Relaxed structures: Al0.5625Ga0.4375As/GaAs0.875P0.125 on GaAs(001)

Each layer is strained to the substrate's lattice, and an alloy is one quasirandom cell.

A superlattice of the two layers (Al13As45Ga35P3), relaxed in r2SCAN:
96
Lattice="7.9917 0 0 0 7.9917 0 0 0 33.7967" pbc="T T T"
Al 4.006 0 0.714
Al 7.981 0.005 0.7
Al 0.001 3.992 0.711
Ga 3.996 3.996 0.721
As 1.995 0.006 2.111
As 5.996 0.002 2.131
As 1.994 3.991 2.128
As 5.998 3.993 2.13
Al 1.999 1.997 3.543
Ga 1.997 5.994 3.534
Ga 5.994 5.99 3.544
Ga 5.993 2.001 3.551
As 0.003 1.995 4.962
As 3.993 1.994 4.962
As 0.002 5.998 4.959
As 3.994 5.998 4.957
Al 7.991 0 6.379
Ga 0 3.998 6.372
Ga 3.997 3.998 6.37
Al 3.997 7.99 6.379
As 1.999 0 7.791
As 5.993 0.001 7.792
As 1.998 3.995 7.792
As 5.994 3.993 7.793
Al 1.998 1.998 9.206
Al 5.994 1.995 9.213
Al 1.997 5.993 9.203
Ga 5.993 5.992 9.209
As 0.003 1.996 10.625
As 3.994 1.993 10.624
As 0.004 5.996 10.626
As 3.992 5.999 10.624
Al 0.001 3.997 12.033
Ga 3.997 3.998 12.037
Al 0.005 7.991 12.046
Al 3.993 7.99 12.05
As 5.995 0.002 13.45
As 5.997 3.994 13.447
As 1.998 0 13.473
As 1.996 3.993 13.451
Al 2.001 2.009 14.881
Ga 5.992 1.999 14.87
Ga 1.997 5.98 14.881
Ga 5.995 5.993 14.86
As 4.004 2.01 16.287
As 7.985 2.011 16.283
As 4.007 5.983 16.287
As 7.981 5.983 16.286
Ga 4.003 0.001 17.679
Ga 7.986 0.003 17.678
Ga 4.046 3.995 17.722
Ga 7.942 3.995 17.718
As 1.997 0.002 19.083
As 5.996 0.001 19.092
As 1.996 3.994 19.083
P 5.996 3.995 19.093
Ga 1.994 2 20.495
Ga 5.998 2.044 20.465
Ga 5.995 5.949 20.458
Ga 1.997 5.992 20.487
As 4.002 2.005 21.885
As 7.985 2.006 21.906
As 4.002 5.987 21.882
As 7.986 5.987 21.886
Ga 4.002 -0.001 23.29
Ga 0.001 4.007 23.316
Ga 3.995 3.997 23.298
Ga 7.985 7.981 23.306
As 2.007 4.006 24.717
As 5.985 4.006 24.716
As 2.007 7.982 24.716
As 5.985 7.982 24.715
Ga 2.001 2.004 26.114
Ga 5.99 1.998 26.105
Ga 5.947 5.994 26.144
Ga 2.046 5.987 26.155
As 4.002 2.004 27.52
As 7.984 2.005 27.517
P 4.004 5.985 27.518
As 7.985 5.988 27.515
Ga 4.039 4.041 28.905
Ga 7.945 3.999 28.938
Ga 3.998 7.944 28.869
Ga 7.989 7.989 28.909
As 2.004 4.005 30.289
P 5.984 4.006 30.289
As 2.009 7.983 30.294
As 5.982 7.983 30.296
Ga 5.98 2.047 31.65
Ga 2.008 2.003 31.69
Ga 5.993 5.946 31.67
Ga 1.998 5.989 31.708
As 4.005 2.004 33.101
As 7.98 2.006 33.08
As 4.006 5.988 33.104
As 7.98 5.987 33.103
